Relaxed crystal structures

Hf5Zr2N2 (C2/m), relaxed in r2SCAN:
{"group": "C2/m", "cell": {"a": 10.265, "b": 4.438, "c": 7.252, "beta": 98.11}, "sites": [["Hf", "2a", 0, 0, 0], ["Hf", "4i", 0.1414, 0, 0.4185], ["Hf", "4i", 0.2836, 0, 0.8657], ["Zr", "4i", 0.4213, 0, 0.2953], ["N", "4i", 0.2091, 0, 0.1398]]}

Hf3N4 (P63/m), relaxed in r2SCAN:
{"group": "P6_3/m", "cell": {"a": 8.571, "c": 3.2}, "sites": [["Hf", "6h", 0.4496, 0.1367, 0.25], ["N", "2c", "1/3", "2/3", 0.25], ["N", "6h", 0.3776, 0.3365, 0.25]]}

Zr3N4 (P63/m), relaxed in r2SCAN:
{"group": "P6_3/m", "cell": {"a": 8.656, "c": 3.237}, "sites": [["Zr", "6h", 0.4486, 0.1369, 0.25], ["N", "2c", "1/3", "2/3", 0.25], ["N", "6h", 0.3785, 0.3382, 0.25]]}

Hf5Ta2N10 (C2/m), relaxed in r2SCAN:
{"group": "C2/m", "cell": {"a": 16.635, "b": 3.188, "c": 9.361, "beta": 94.25}, "sites": [["Hf", "2d", 0, 0.5, 0.5], ["Hf", "4i", 0.1287, 0, 0.711], ["Hf", "4i", 0.6769, 0, 0.4061], ["Ta", "4i", 0.2083, 0, 0.1199], ["N", "4i", 0.5562, 0, 0.7099], ["N", "4i", 0.0939, 0, 0.467], ["N", "4i", 0.65, 0, 0.1836], ["N", "4i", 0.199, 0, 0.9105], ["N", "4i", 0.7355, 0, 0.6377]]}

BaHf4N6 (P2/m), relaxed in r2SCAN:
{"group": "P2/m", "cell": {"a": 5.571, "b": 3.278, "c": 9.094, "beta": 91.81}, "sites": [["Ba", "1a", 0, 0, 0], ["Hf", "2m", 0.6592, 0, 0.3363], ["Hf", "2n", 0.1662, 0.5, 0.3507], ["N", "2m", 0.3155, 0, 0.242], ["N", "2n", 0.8271, 0.5, 0.2333], ["N", "1c", 0, 0, 0.5], ["N", "1h", 0.5, 0.5, 0.5]]}

Hf3N4 (R-3m), relaxed in r2SCAN:
{"group": "R-3m", "cell": {"a": 3.395, "c": 25.241}, "sites": [["Hf", "3a", 0, 0, 0], ["Hf", "6c", 0, 0, 0.2219], ["N", "6c", 0, 0, 0.1322], ["N", "6c", 0, 0, 0.3781]]}

CsHf8N11 (P-3m1), relaxed in r2SCAN:
{"group": "P-3m1", "cell": {"a": 6.607, "c": 10.058}, "sites": [["Cs", "1a", 0, 0, 0], ["Hf", "6i", 0.8238, 0.1762, 0.3487], ["Hf", "2d", "1/3", "2/3", 0.3631], ["N", "6i", 0.1609, 0.8391, 0.2855], ["N", "2d", "2/3", "1/3", 0.2562], ["N", "3f", 0.5, 0, 0.5]]}

BaHf6N8 (P-31m), relaxed in r2SCAN:
{"group": "P-31m", "cell": {"a": 5.661, "c": 9.127}, "sites": [["Ba", "1a", 0, 0, 0], ["Hf", "6k", 0.6484, 0, 0.341], ["N", "6k", 0.3207, 0, 0.2468], ["N", "2d", "1/3", "2/3", 0.5]]}

BaHf6N9 (P-31m), relaxed in r2SCAN:
{"group": "P-31m", "cell": {"a": 5.617, "c": 9.206}, "sites": [["Ba", "1a", 0, 0, 0], ["Hf", "6k", 0.6641, 0, 0.3448], ["N", "6k", 0.3272, 0, 0.2448], ["N", "2d", "1/3", "2/3", 0.5], ["N", "1b", 0, 0, 0.5]]}

BaHf6N9 (R-3), relaxed in r2SCAN:
{"group": "R-3", "cell": {"a": 5.618, "c": 27.609}, "sites": [["Ba", "3a", 0, 0, 0], ["Hf", "18f", 0.6631, 0.0008, 0.1149], ["N", "18f", 0.3266, -0.0003, 0.0816], ["N", "6c", 0, 0, 0.1672], ["N", "3b", 0, 0, 0.5]]}

Rb2Hf6N9 (R-3), relaxed in r2SCAN:
{"group": "R-3", "cell": {"a": 5.646, "c": 28.411}, "sites": [["Rb", "6c", 0, 0, 0.3333], ["Hf", "18f", 0.6683, -0.0005, 0.1165], ["N", "18f", 0.3362, 0.0002, 0.0843], ["N", "6c", 0, 0, 0.1664], ["N", "3b", 0, 0, 0.5]]}

BaHf6N9 (P2/m), relaxed in r2SCAN:
{"group": "P2/m", "cell": {"a": 7.748, "b": 3.245, "c": 9.15, "beta": 98.61}, "sites": [["Ba", "1a", 0, 0, 0], ["Hf", "1d", 0.5, 0, 0], ["Hf", "1f", 0, 0.5, 0.5], ["Hf", "2m", 0.3052, 0, 0.3791], ["Hf", "2n", 0.3535, 0.5, 0.7115], ["N", "1h", 0.5, 0.5, 0.5], ["N", "2m", 0.1826, 0, 0.5892], ["N", "2m", 0.4772, 0, 0.2273], ["N", "2n", 0.1416, 0.5, 0.311], ["N", "2n", 0.309, 0.5, 0.9324]]}

BaHf6N9 (P-1), relaxed in r2SCAN:
{"group": "P-1", "cell": {"a": 7.961, "b": 6.574, "c": 9.49, "alpha": 89.66, "beta": 107.68, "gamma": 89.32}, "sites": [["Ba", "2i", 0.1018, 0.237, 0.4211], ["Hf", "1a", 0, 0, 0], ["Hf", "1c", 0, 0.5, 0], ["Hf", "2i", 0.272, 0.2502, 0.8694], ["Hf", "2i", 0.553, 0.2843, 0.4871], ["Hf", "2i", 0.7174, 0.2512, 0.1205], ["Hf", "2i", 0.3986, 0.5092, 0.1928], ["Hf", "2i", 0.4106, 0.9976, 0.2002], ["N", "1d", 0.5, 0, 0], ["N", "1e", 0.5, 0.5, 0], ["N", "2i", 0.199, 0.2448, 0.0839], ["N", "2i", 0.4277, 0.2548, 0.7214], ["N", "2i", 0.5825, 0.2532, 0.279], ["N", "2i", 0.7963, 0.2473, 0.9118], ["N", "2i", 0.111, 0.508, 0.8167], ["N", "2i", 0.1091, 0.9982, 0.8124], ["N", "2i", 0.3344, 0.4711, 0.391], ["N", "2i", 0.4017, 0.0157, 0.4383]]}
